Crystal record: Na4SbBr (I4/mmm)

Na4SbBr was derived from Na4BiBr (I4/mmm; itself a randomly generated crystal) by replacing Bi by Sb.

Method
We optimised the atoms and lattice with plane-wave PBE in VASP, keeping the symmetry. We then ran the hybrid HSE06 (VASP) and r2SCAN (GPAW) on the result. For comparison we relaxed it with the machine-learned potential PET-OMAD-S.

Computing times, on virtual CPUs of a shared server
Method | k-points | One run
PBE (VASP) | 5×5×5 | not given
r2SCAN (GPAW) | 5×5×5 | 3.1 min on 2 CPUs
HSE06 (VASP) | 3×3×3 | not given
PET-OMAD-S | n/a | under 1 s on 1 CPU
One run is the wall time to compute the 6-atom cell from scratch, at fixed geometry with those k-points, plus any analysis of its bands, orbitals and charges, which differs between methods.

A machine-learned potential finds that this structure, once disturbed, distorts and gains at least 82 meV per atom. The formation energy's elemental references include the Br2 molecule.

Structure
The crystal is tetragonal (I4/mmm). Its primitive cell in extended XYZ format, in Å:
6
Lattice="-3.4591 3.4591 4.0693 3.4591 -3.4591 4.0693 3.4591 3.4591 -4.0693" pbc="T T T"
Na 1.73 -1.73 2.035
Na -1.73 1.73 2.035
Na 1.73 1.73 -2.035
Na 1.73 1.73 2.035
Br 0 0 0
Sb 0 0 4.069

Stability
At 0 K, PBE finds it unstable, with imaginary vibration at the zone centre (down to 44i cm⁻¹).

Properties
Property | Method and value
Band gap (eV) | PBE gives 0.07, HSE06 gives 0.65, r2SCAN gives 0.46
Formation energy (eV/atom) | PBE gives −0.683, PET-OMAD-S gives −0.677
Volume per atom (Å³) | PBE gives 32.46, PET-OMAD-S gives 31.30
Bulk modulus (GPa) | PBE gives 16, PET-OMAD-S gives 18
Shear modulus (GPa) | PBE gives 9, PET-OMAD-S gives 10
Debye temperature from elasticity (K) | PBE gives 199, PET-OMAD-S gives 209
Highest TO phonon at Γ (cm⁻¹) | PBE gives 192, PET-OMAD-S gives 200

The PBE gap is so narrow that the bands may be crossed or inverted.